Relaxed structures from a DFT study of the ligand transfer O* + NbCl5 → O-NbCl4* + Cl*, which hands Cl to a top Hf atom (originally bonded to 6 O) on bare monoclinic HfO2(-111)

They can include metastable forms and reference structures, such as a clean host or a free molecule. Learned potentials proposed many of the starting structures, and made any amorphous part.

A slab (Cl5Hf36NbO72), relaxed in r2SCAN+rVV10 with the first 36 atoms held:
114
Lattice="11.8704 0 0 -4.9449 11.0328 0 0 0 25" pbc="T T F"
O 7.925 3.174 6
O 2.319 6.852 6
O -3.286 10.529 6
O 10.59 0.415 6.448
O 4.985 4.093 6.448
O -0.62 7.771 6.448
O 4.385 0.5 6.553
O -1.22 4.177 6.553
O 5.045 7.855 6.553
O 8.164 0.628 6.949
Hf 9.442 2.306 6.904
O 2.559 4.306 6.949
Hf 3.837 5.984 6.904
O -3.046 7.983 6.949
Hf -1.768 9.662 6.904
O 1.771 1.988 7.136
O 8.036 5.665 7.136
O 2.431 9.343 7.136
Hf 3.791 2.556 7.16
Hf -1.815 6.234 7.16
Hf 4.451 9.911 7.16
Hf 6.25 0.095 7.445
Hf 0.579 0.316 7.425
Hf 0.645 3.773 7.445
Hf 6.844 3.994 7.425
Hf 6.91 7.45 7.445
Hf 1.239 7.671 7.425
O 5.826 2.099 7.943
O 0.221 5.776 7.943
O 6.486 9.454 7.943
O -0.571 2.208 8.154
O 5.695 5.886 8.154
O 0.089 9.564 8.154
O 8.513 3.061 8.492
O 2.908 6.738 8.492
O -2.697 10.416 8.492
O 3.739 2.894 9.126
O -1.87 6.569 9.131
O 4.398 10.261 9.128
O 6.641 0.183 9.5
O 1.032 3.856 9.501
O 7.299 7.54 9.497
O 0.227 0.27 9.741
O 6.491 3.942 9.729
O 0.886 7.622 9.733
Hf 5.488 2.02 10.029
Hf -0.118 5.708 10.031
Hf 6.141 9.388 10.052
O 4.214 0.429 10.191
O -1.389 4.107 10.2
O 4.87 7.785 10.173
Hf -0.301 2.252 10.304
Hf 5.984 5.928 10.266
Hf 0.382 9.604 10.28
Hf 8.536 3.546 10.49
Hf 2.934 7.224 10.501
Hf -2.668 10.854 10.473
O 9.645 1.68 10.598
O 4.042 5.354 10.57
O -1.559 9.021 10.563
Hf 2.78 3.783 10.721
Hf -2.845 7.438 10.749
Hf 8.388 0.065 10.758
O 1.784 1.823 11.024
O 8.023 5.521 11.032
O 2.418 9.194 11.045
O 7.228 1.929 11.277
O 1.614 5.598 11.274
O -3.978 9.273 11.283
O 4.518 2.89 11.631
O -1.089 6.557 11.647
O 5.141 10.204 11.643
O -0.222 2.748 12.336
O 6.003 6.435 12.266
O 0.408 10.098 12.288
O 8.854 3.611 12.618
O 3.219 7.232 12.607
O -2.356 10.924 12.607
O 2.42 3.672 12.804
O -3.193 7.379 12.828
O 8.027 0 12.855
Hf 1.521 1.691 13.138
Hf 7.599 2.012 13.311
Hf 7.656 5.499 13.329
Hf 2.002 5.662 13.332
Hf 2.079 9.128 13.342
O 0.191 0.147 13.364
Hf -3.603 9.373 13.375
Hf 4.477 3.248 13.599
O 6.491 3.807 13.563
Hf -1.127 6.913 13.611
O 0.885 7.441 13.617
Hf 5.121 10.598 13.672
O 6.371 8.843 13.841
O 5.717 1.49 13.886
Hf -1.303 3.523 13.887
O 0.119 5.079 13.916
Hf 5.068 7.176 13.865
Hf -0.506 10.821 13.904
O 9.491 1.656 14.109
O -1.66 8.908 14.14
O 3.286 1.706 14.225
O 3.871 5.271 14.203
O -2.343 5.386 14.275
O 3.923 9.005 14.3
O 0.388 2.341 14.848
O 6.58 6.283 14.762
O 1.007 9.939 14.778
Cl -3.121 10.791 16.09
Cl 5.615 10.957 16.284
Nb 0.4 1.701 16.599
Cl -1.424 3.414 16.58
Cl 2.292 2.914 17.122
Cl -0.135 1.544 18.853

A slab (Cl5Hf36NbO72), relaxed in r2SCAN+rVV10 with the first 36 atoms held:
114
Lattice="11.8704 0 0 -4.9449 11.0328 0 0 0 25" pbc="T T F"
O 7.925 3.174 6
O 2.319 6.852 6
O -3.286 10.529 6
O 10.59 0.415 6.448
O 4.985 4.093 6.448
O -0.62 7.771 6.448
O 4.385 0.5 6.553
O -1.22 4.177 6.553
O 5.045 7.855 6.553
O 8.164 0.628 6.949
Hf 9.442 2.306 6.904
O 2.559 4.306 6.949
Hf 3.837 5.984 6.904
O -3.046 7.983 6.949
Hf -1.768 9.662 6.904
O 1.771 1.988 7.136
O 8.036 5.665 7.136
O 2.431 9.343 7.136
Hf 3.791 2.556 7.16
Hf -1.815 6.234 7.16
Hf 4.451 9.911 7.16
Hf 6.25 0.095 7.445
Hf 0.579 0.316 7.425
Hf 0.645 3.773 7.445
Hf 6.844 3.994 7.425
Hf 6.91 7.45 7.445
Hf 1.239 7.671 7.425
O 5.826 2.099 7.943
O 0.221 5.776 7.943
O 6.486 9.454 7.943
O -0.571 2.208 8.154
O 5.695 5.886 8.154
O 0.089 9.564 8.154
O 8.513 3.061 8.492
O 2.908 6.738 8.492
O -2.697 10.416 8.492
O 3.736 2.899 9.135
O -1.877 6.547 9.123
O 4.395 10.246 9.132
O 6.638 0.182 9.502
O 1.03 3.846 9.507
O 7.291 7.535 9.489
O 0.231 0.273 9.735
O 6.493 3.938 9.731
O 0.887 7.619 9.729
Hf 5.478 2.03 10.04
Hf -0.105 5.7 10.04
Hf 6.139 9.377 10.034
O 4.217 0.43 10.194
O 4.87 7.789 10.208
Hf -0.299 2.245 10.31
O -1.377 4.1 10.261
Hf 5.986 5.921 10.269
Hf 0.379 9.593 10.27
Hf 8.535 3.529 10.496
Hf 2.925 7.202 10.513
O -1.573 9.031 10.541
Hf -2.667 10.87 10.461
O 9.63 1.671 10.553
O 4.053 5.353 10.571
Hf 8.371 0.073 10.745
Hf -2.844 7.436 10.725
Hf 2.78 3.79 10.756
O 1.784 1.834 11.042
O 8.031 5.505 11.041
O 2.43 9.183 11.043
O 7.225 1.924 11.292
O 1.628 5.596 11.274
O -3.997 9.274 11.269
O -1.099 6.616 11.593
O 5.196 10.268 11.646
O 4.521 2.889 11.657
O 6.021 6.435 12.264
O 0.404 10.068 12.276
O -0.284 2.55 12.375
O 8.867 3.555 12.642
O 3.188 7.225 12.649
O -2.407 10.903 12.566
O 2.418 3.664 12.843
O -3.178 7.372 12.811
O 3.082 11.017 12.828
Hf 1.512 1.678 13.166
Hf 7.61 1.974 13.345
Hf 7.649 5.477 13.335
Hf 2.08 9.107 13.337
Hf -3.605 9.355 13.334
Hf 1.991 5.658 13.429
O -0.013 5.063 13.538
Hf 4.482 3.216 13.646
O 6.504 3.78 13.585
Hf -1.151 6.892 13.563
O 0.844 7.445 13.592
Hf 5.138 10.581 13.621
O 0.262 0.146 13.743
O 6.363 8.84 13.812
O 5.73 1.463 13.902
Hf -1.299 3.525 13.888
Hf 5.067 7.147 13.859
Hf -0.506 10.787 13.883
O 3.978 5.251 14.106
O 3.285 1.591 14.208
O 9.501 1.564 14.204
O -1.735 8.97 14.2
O -2.365 5.391 14.277
O 3.941 9.036 14.306
O 6.595 6.293 14.762
O 1.007 9.921 14.77
O 0.687 2.768 14.851
Cl 1.509 5.567 16.028
Cl -1.358 3.593 16.502
Nb 1.14 3.091 16.63
Cl 3.487 3.14 16.704
Cl 1.032 0.858 17.181
Cl 0.784 3.834 18.797

A slab (Cl5Hf36NbO72), relaxed in r2SCAN+rVV10 with the first 36 atoms held:
114
Lattice="11.8704 0 0 -4.9449 11.0328 0 0 0 25" pbc="T T F"
O 7.925 3.174 6
O 2.319 6.852 6
O -3.286 10.529 6
O 10.59 0.415 6.448
O 4.985 4.093 6.448
O -0.62 7.771 6.448
O 4.385 0.5 6.553
O -1.22 4.177 6.553
O 5.045 7.855 6.553
O 8.164 0.628 6.949
Hf 9.442 2.306 6.904
O 2.559 4.306 6.949
Hf 3.837 5.984 6.904
O -3.046 7.983 6.949
Hf -1.768 9.662 6.904
O 1.771 1.988 7.136
O 8.036 5.665 7.136
O 2.431 9.343 7.136
Hf 3.791 2.556 7.16
Hf -1.815 6.234 7.16
Hf 4.451 9.911 7.16
Hf 6.25 0.095 7.445
Hf 0.579 0.316 7.425
Hf 0.645 3.773 7.445
Hf 6.844 3.994 7.425
Hf 6.91 7.45 7.445
Hf 1.239 7.671 7.425
O 5.826 2.099 7.943
O 0.221 5.776 7.943
O 6.486 9.454 7.943
O -0.571 2.208 8.154
O 5.695 5.886 8.154
O 0.089 9.564 8.154
O 8.513 3.061 8.492
O 2.908 6.738 8.492
O -2.697 10.416 8.492
O 3.737 2.9 9.12
O -1.872 6.561 9.126
O 4.394 10.258 9.133
O 6.64 0.174 9.505
O 1.025 3.857 9.496
O 7.302 7.546 9.497
O 0.223 0.261 9.729
O 6.486 3.938 9.735
O 0.893 7.63 9.729
Hf 5.492 2.024 10.049
Hf -0.111 5.699 10.03
Hf 6.139 9.383 10.029
O 4.225 0.415 10.197
O -1.39 4.101 10.236
O 4.869 7.787 10.169
Hf -0.317 2.25 10.269
Hf 5.996 5.927 10.276
Hf 0.381 9.598 10.294
Hf 8.512 3.517 10.502
Hf 2.932 7.221 10.503
Hf -2.652 10.857 10.463
O 9.637 1.666 10.556
O 4.063 5.36 10.597
O -1.57 9.027 10.559
Hf 2.784 3.799 10.717
Hf -2.844 7.427 10.741
Hf 8.357 0.093 10.77
O 1.753 1.828 10.989
O 8.047 5.5 11.034
O 2.428 9.2 11.06
O 7.225 1.916 11.298
O 1.622 5.613 11.269
O -3.97 9.297 11.296
O 4.446 2.831 11.615
O -1.076 6.602 11.603
O 5.162 10.223 11.635
O 6.077 6.533 12.24
O -0.27 2.639 12.345
O 0.389 9.998 12.336
O 8.888 3.537 12.632
O 3.188 7.255 12.619
O -2.321 10.999 12.63
O 2.412 3.679 12.792
O -3.181 7.356 12.819
O 8.005 0.011 12.875
Hf 1.449 1.703 13.059
O 6.443 3.829 13.216
Hf 2.115 9.09 13.327
Hf -3.55 9.365 13.349
Hf 7.68 5.477 13.355
Hf 1.995 5.651 13.388
Hf 7.598 2 13.464
O 0.265 0.136 13.552
Hf 4.536 3.335 13.581
O 0.035 5.01 13.649
Hf -1.11 6.877 13.566
Hf 5.173 10.559 13.594
O 0.898 7.407 13.709
Hf 5.101 7.174 13.835
O 5.624 1.494 13.865
Hf -1.363 3.479 13.866
O 6.444 8.844 13.902
O 9.711 1.489 14.049
O 3.998 5.307 14.019
Hf -0.465 10.73 13.998
O -1.648 8.886 14.118
O -2.309 5.398 14.275
O 3.971 9.011 14.293
O 3.083 1.886 14.384
O 6.572 6.235 14.754
O 1.069 9.914 14.81
O 0.635 2.514 14.97
Cl 8.135 3.183 15.641
Nb 2.157 2.489 16.02
Cl 1.8 4.944 16.079
Cl -2.341 11.005 16.215
Cl 4.474 3.229 16.395
Cl 1.442 2.22 18.178

A slab (Cl5Hf36NbO72), relaxed in r2SCAN+rVV10 with the first 36 atoms held:
114
Lattice="11.8704 0 0 -4.9449 11.0328 0 0 0 25" pbc="T T F"
O 7.925 3.174 6
O 2.319 6.852 6
O -3.286 10.529 6
O 10.59 0.415 6.448
O 4.985 4.093 6.448
O -0.62 7.771 6.448
O 4.385 0.5 6.553
O -1.22 4.177 6.553
O 5.045 7.855 6.553
O 8.164 0.628 6.949
Hf 9.442 2.306 6.904
O 2.559 4.306 6.949
Hf 3.837 5.984 6.904
O -3.046 7.983 6.949
Hf -1.768 9.662 6.904
O 1.771 1.988 7.136
O 8.036 5.665 7.136
O 2.431 9.343 7.136
Hf 3.791 2.556 7.16
Hf -1.815 6.234 7.16
Hf 4.451 9.911 7.16
Hf 6.25 0.095 7.445
Hf 0.579 0.316 7.425
Hf 0.645 3.773 7.445
Hf 6.844 3.994 7.425
Hf 6.91 7.45 7.445
Hf 1.239 7.671 7.425
O 5.826 2.099 7.943
O 0.221 5.776 7.943
O 6.486 9.454 7.943
O -0.571 2.208 8.154
O 5.695 5.886 8.154
O 0.089 9.564 8.154
O 8.513 3.061 8.492
O 2.908 6.738 8.492
O -2.697 10.416 8.492
O 3.737 2.906 9.131
O -1.866 6.577 9.112
O 4.394 10.255 9.13
O 6.648 0.195 9.505
O 1.036 3.847 9.499
O 7.283 7.54 9.491
O 0.232 0.274 9.726
O 6.488 3.937 9.729
O 0.883 7.618 9.736
Hf 5.487 2.03 10.036
Hf -0.105 5.694 10.036
Hf 6.142 9.381 10.026
O 4.213 0.428 10.155
O -1.38 4.093 10.191
O 4.866 7.781 10.219
Hf -0.28 2.239 10.284
Hf 5.947 5.925 10.263
Hf 0.394 9.608 10.279
Hf 8.556 3.509 10.476
Hf 2.905 7.195 10.51
Hf -2.666 10.899 10.497
O 9.647 1.679 10.576
O 4.034 5.341 10.569
O -1.54 9.033 10.598
Hf -2.832 7.479 10.688
Hf 8.362 0.087 10.766
Hf 2.75 3.769 10.767
O 8.014 5.512 10.989
O 2.445 9.183 11.045
O 1.772 1.838 11.057
O 7.253 1.953 11.315
O 1.608 5.587 11.292
O -3.984 9.297 11.266
O 4.472 2.838 11.629
O -1.17 6.501 11.59
O 5.186 10.268 11.611
O 0.474 10.226 12.243
O -0.241 2.661 12.324
O 6.011 6.382 12.311
O 3.263 7.2 12.639
O -2.384 10.921 12.614
O 8.925 3.699 12.664
O 8.029 0.017 12.847
O -3.179 7.364 12.758
O 2.399 3.698 12.877
Hf 7.71 5.42 13.081
O 0.814 7.52 13.185
Hf 1.484 1.729 13.319
Hf 2.085 9.15 13.349
Hf 7.672 2.049 13.405
O 6.486 3.839 13.361
Hf -3.591 9.331 13.369
Hf 1.982 5.691 13.472
Hf -1.092 6.999 13.517
Hf 4.508 3.222 13.58
Hf 5.172 10.542 13.571
O 0.265 0.054 13.692
O 6.343 8.707 13.705
Hf -0.485 10.858 13.847
O 5.798 1.52 13.941
O -0.044 5.199 13.885
Hf 4.943 7.144 13.861
Hf -1.105 3.334 13.973
O 9.632 1.508 14.07
O 4.086 5.182 14.058
O -1.614 8.965 14.074
O 3.322 1.653 14.289
O 3.97 9.046 14.264
O 9.286 5.734 14.539
O 0.44 2.556 14.802
O 0.984 9.913 14.755
O 6.746 6.204 14.879
Cl 2.382 6.83 15.659
Cl 8.393 3.422 15.85
Nb 8.188 6.077 16.123
Cl -3.743 8.47 16.197
Cl -1.652 6.169 17.307
Cl 6.878 5.505 17.923

A slab (Cl5Hf36NbO72), relaxed in r2SCAN+rVV10 with the first 36 atoms held:
114
Lattice="11.8704 0 0 -4.9449 11.0328 0 0 0 25" pbc="T T F"
O 7.925 3.174 6
O 2.319 6.852 6
O -3.286 10.529 6
O 10.59 0.415 6.448
O 4.985 4.093 6.448
O -0.62 7.771 6.448
O 4.385 0.5 6.553
O -1.22 4.177 6.553
O 5.045 7.855 6.553
O 8.164 0.628 6.949
Hf 9.442 2.306 6.904
O 2.559 4.306 6.949
Hf 3.837 5.984 6.904
O -3.046 7.983 6.949
Hf -1.768 9.662 6.904
O 1.771 1.988 7.136
O 8.036 5.665 7.136
O 2.431 9.343 7.136
Hf 3.791 2.556 7.16
Hf -1.815 6.234 7.16
Hf 4.451 9.911 7.16
Hf 6.25 0.095 7.445
Hf 0.579 0.316 7.425
Hf 0.645 3.773 7.445
Hf 6.844 3.994 7.425
Hf 6.91 7.45 7.445
Hf 1.239 7.671 7.425
O 5.826 2.099 7.943
O 0.221 5.776 7.943
O 6.486 9.454 7.943
O -0.571 2.208 8.154
O 5.695 5.886 8.154
O 0.089 9.564 8.154
O 8.513 3.061 8.492
O 2.908 6.738 8.492
O -2.697 10.416 8.492
O 3.733 2.886 9.129
O -1.877 6.54 9.126
O 4.396 10.245 9.127
O 6.633 0.179 9.503
O 1.026 3.855 9.504
O 7.298 7.542 9.496
O 0.223 0.266 9.733
O 6.492 3.935 9.732
O 0.882 7.617 9.727
Hf 5.477 2.03 10.04
Hf -0.106 5.699 10.035
Hf 6.144 9.38 10.032
O 4.227 0.419 10.228
O 4.869 7.789 10.186
Hf -0.312 2.248 10.306
O -1.381 4.096 10.264
Hf 5.987 5.922 10.262
Hf 0.377 9.591 10.297
Hf 8.534 3.522 10.505
Hf 2.926 7.208 10.503
O -1.579 9.026 10.535
Hf -2.659 10.859 10.464
O 9.628 1.663 10.555
O 4.051 5.357 10.563
Hf 8.364 0.065 10.737
Hf 2.783 3.795 10.739
Hf -2.841 7.433 10.732
O 1.77 1.827 10.998
O 8.037 5.495 11.034
O 2.42 9.182 11.029
O 7.224 1.919 11.291
O 1.619 5.6 11.282
O -3.978 9.302 11.285
O 4.514 2.899 11.635
O -1.077 6.61 11.603
O 5.168 10.236 11.632
O 6.033 6.459 12.239
O 0.361 9.943 12.338
O -0.288 2.56 12.388
O 3.172 7.241 12.627
O -2.352 10.971 12.633
O 8.846 3.538 12.667
O 2.404 3.659 12.804
O -3.201 7.369 12.789
O 3.028 10.98 12.807
Hf 1.444 1.682 13.084
Hf 7.586 1.938 13.339
Hf 7.661 5.486 13.316
Hf 2.087 9.066 13.326
Hf -3.581 9.357 13.346
Hf 1.989 5.631 13.41
O 0.234 0.125 13.619
Hf 4.543 3.303 13.627
O 6.515 3.77 13.551
Hf -1.129 6.881 13.569
Hf 5.128 10.566 13.598
O 0.021 5.01 13.667
O 0.885 7.384 13.723
O 5.636 1.43 13.817
Hf 5.086 7.166 13.839
O 6.399 8.833 13.841
Hf -1.365 3.528 13.976
O 4.004 5.285 14.016
Hf -0.486 10.719 14.009
O 9.486 1.488 14.106
O -1.684 8.869 14.13
O -2.368 5.419 14.232
O 3.951 9.016 14.295
O 3.149 1.841 14.364
O 6.585 6.272 14.741
O 1.054 9.895 14.809
O 0.753 2.457 14.977
Nb 2.226 2.454 16.047
Cl 1.866 4.907 16.078
Cl 10.098 3.414 16.345
Cl -2.195 10.997 16.266
Cl 4.562 3.197 16.386
Cl 1.461 2.189 18.174

A slab (Cl5Hf36NbO72), relaxed in r2SCAN+rVV10 with the first 36 atoms held:
114
Lattice="11.8704 0 0 -4.9449 11.0328 0 0 0 25" pbc="T T F"
O 7.925 3.174 6
O 2.319 6.852 6
O -3.286 10.529 6
O 10.59 0.415 6.448
O 4.985 4.093 6.448
O -0.62 7.771 6.448
O 4.385 0.5 6.553
O -1.22 4.177 6.553
O 5.045 7.855 6.553
O 8.164 0.628 6.949
Hf 9.442 2.306 6.904
O 2.559 4.306 6.949
Hf 3.837 5.984 6.904
O -3.046 7.983 6.949
Hf -1.768 9.662 6.904
O 1.771 1.988 7.136
O 8.036 5.665 7.136
O 2.431 9.343 7.136
Hf 3.791 2.556 7.16
Hf -1.815 6.234 7.16
Hf 4.451 9.911 7.16
Hf 6.25 0.095 7.445
Hf 0.579 0.316 7.425
Hf 0.645 3.773 7.445
Hf 6.844 3.994 7.425
Hf 6.91 7.45 7.445
Hf 1.239 7.671 7.425
O 5.826 2.099 7.943
O 0.221 5.776 7.943
O 6.486 9.454 7.943
O -0.571 2.208 8.154
O 5.695 5.886 8.154
O 0.089 9.564 8.154
O 8.513 3.061 8.492
O 2.908 6.738 8.492
O -2.697 10.416 8.492
O 3.733 2.886 9.129
O -1.877 6.54 9.126
O 4.396 10.245 9.127
O 6.633 0.179 9.503
O 1.026 3.855 9.504
O 7.298 7.542 9.496
O 0.223 0.266 9.733
O 6.492 3.935 9.732
O 0.882 7.617 9.727
Hf 5.477 2.03 10.04
Hf -0.106 5.699 10.035
Hf 6.144 9.38 10.032
O 4.227 0.419 10.228
O 4.869 7.789 10.186
Hf -0.312 2.248 10.306
O -1.381 4.096 10.264
Hf 5.987 5.922 10.262
Hf 0.377 9.591 10.297
Hf 8.534 3.522 10.505
Hf 2.926 7.208 10.503
O -1.579 9.026 10.535
Hf -2.659 10.859 10.464
O 9.628 1.663 10.555
O 4.051 5.357 10.563
Hf 8.364 0.065 10.737
Hf 2.783 3.795 10.739
Hf -2.841 7.433 10.732
O 1.77 1.827 10.998
O 8.037 5.495 11.034
O 2.42 9.182 11.029
O 7.224 1.919 11.291
O 1.619 5.6 11.282
O -3.978 9.302 11.285
O 4.514 2.899 11.635
O -1.077 6.61 11.603
O 5.168 10.236 11.632
O 6.033 6.459 12.239
O 0.361 9.943 12.338
O -0.287 2.561 12.388
O 3.172 7.241 12.627
O -2.352 10.971 12.633
O 8.846 3.538 12.667
O 2.404 3.659 12.804
O -3.201 7.369 12.789
O 3.028 10.98 12.807
Hf 1.444 1.682 13.084
Hf 7.586 1.938 13.339
Hf 7.661 5.486 13.316
Hf 2.086 9.066 13.326
Hf -3.581 9.357 13.346
Hf 1.989 5.631 13.41
O 0.234 0.125 13.619
Hf 4.543 3.303 13.627
O 6.515 3.77 13.551
Hf -1.129 6.881 13.569
Hf 5.128 10.566 13.598
O 0.021 5.01 13.667
O 0.885 7.384 13.723
O 5.637 1.43 13.817
Hf 5.086 7.166 13.839
O 6.399 8.833 13.841
Hf -1.365 3.528 13.976
O 4.004 5.285 14.016
Hf -0.486 10.719 14.01
O 9.486 1.488 14.106
O -1.684 8.869 14.13
O -2.368 5.419 14.232
O 3.951 9.016 14.296
O 3.149 1.841 14.364
O 6.585 6.272 14.741
O 1.054 9.895 14.809
O 0.754 2.457 14.978
Nb 2.227 2.454 16.048
Cl 1.867 4.908 16.078
Cl 10.098 3.413 16.345
Cl -2.193 10.997 16.267
Cl 4.562 3.197 16.386
Cl 1.46 2.187 18.173

A slab (Cl5Hf36NbO72), relaxed in r2SCAN+rVV10 with the first 36 atoms held:
114
Lattice="11.8704 0 0 -4.9449 11.0328 0 0 0 25" pbc="T T F"
O 7.925 3.174 6
O 2.319 6.852 6
O -3.286 10.529 6
O 10.59 0.415 6.448
O 4.985 4.093 6.448
O -0.62 7.771 6.448
O 4.385 0.5 6.553
O -1.22 4.177 6.553
O 5.045 7.855 6.553
O 8.164 0.628 6.949
Hf 9.442 2.306 6.904
O 2.559 4.306 6.949
Hf 3.837 5.984 6.904
O -3.046 7.983 6.949
Hf -1.768 9.662 6.904
O 1.771 1.988 7.136
O 8.036 5.665 7.136
O 2.431 9.343 7.136
Hf 3.791 2.556 7.16
Hf -1.815 6.234 7.16
Hf 4.451 9.911 7.16
Hf 6.25 0.095 7.445
Hf 0.579 0.316 7.425
Hf 0.645 3.773 7.445
Hf 6.844 3.994 7.425
Hf 6.91 7.45 7.445
Hf 1.239 7.671 7.425
O 5.826 2.099 7.943
O 0.221 5.776 7.943
O 6.486 9.454 7.943
O -0.571 2.208 8.154
O 5.695 5.886 8.154
O 0.089 9.564 8.154
O 8.513 3.061 8.492
O 2.908 6.738 8.492
O -2.697 10.416 8.492
O 3.735 2.913 9.115
O -1.858 6.581 9.124
O 4.392 10.259 9.14
O 6.649 0.185 9.503
O 1.026 3.86 9.495
O 7.304 7.527 9.5
O 0.221 0.265 9.727
O 6.496 3.94 9.749
O 0.903 7.642 9.731
Hf -0.117 5.705 10.023
Hf 6.145 9.376 10.018
O 4.205 0.424 10.143
Hf 5.483 2.03 10.056
O -1.395 4.112 10.205
O 4.879 7.78 10.163
Hf -0.281 2.249 10.266
Hf 5.971 5.921 10.321
Hf 0.38 9.618 10.267
Hf 8.537 3.48 10.492
Hf 2.945 7.246 10.49
Hf -2.672 10.904 10.486
O 9.658 1.661 10.564
O 4.042 5.357 10.607
O -1.559 9.035 10.582
Hf 2.781 3.747 10.731
Hf -2.826 7.458 10.716
Hf 8.367 0.103 10.79
O 1.733 1.839 11.045
O 8.085 5.481 11.033
O 2.428 9.233 11.083
O 7.217 1.909 11.308
O 1.626 5.624 11.253
O -3.993 9.279 11.266
O 4.408 2.79 11.61
O -1.065 6.588 11.626
O 5.172 10.189 11.646
O -0.274 2.757 12.285
O 6.067 6.468 12.305
O 0.418 10.168 12.264
O 3.276 7.294 12.597
O -2.394 10.904 12.586
O 8.902 3.485 12.689
O 2.391 3.7 12.833
O -3.164 7.368 12.798
O 8.152 0.144 12.926
O 6.357 3.851 13.101
Hf 7.784 5.36 13.154
Hf 1.401 1.778 13.32
Hf 2.041 5.741 13.265
Hf 2.066 9.218 13.343
Hf -3.58 9.345 13.314
Hf 7.472 2.136 13.472
O 0.913 7.542 13.543
O 0.219 0.087 13.638
Hf 4.39 3.268 13.638
Hf -1.116 6.998 13.583
Hf 5.2 10.41 13.611
O 5.649 1.523 13.821
Hf -1.054 3.658 13.87
O 0.161 5.254 13.877
O 6.401 8.744 13.885
Hf -0.559 10.869 13.856
Hf 5.003 7.129 13.956
O 3.895 5.319 14.053
O -2.261 5.432 14.18
O -1.716 8.983 14.194
O 3.217 1.638 14.261
O 3.929 8.994 14.298
O 6.694 6.056 14.72
O 0.378 2.665 14.753
O 0.98 10.016 14.755
Cl 9.517 1.475 15.079
O 7.678 3.684 15.344
Cl 4.831 3.482 16.159
Nb 6.893 4.973 16.334
Cl 4.906 6.866 16.575
Cl 8.655 6.381 16.972
Cl 6.689 4.366 18.573
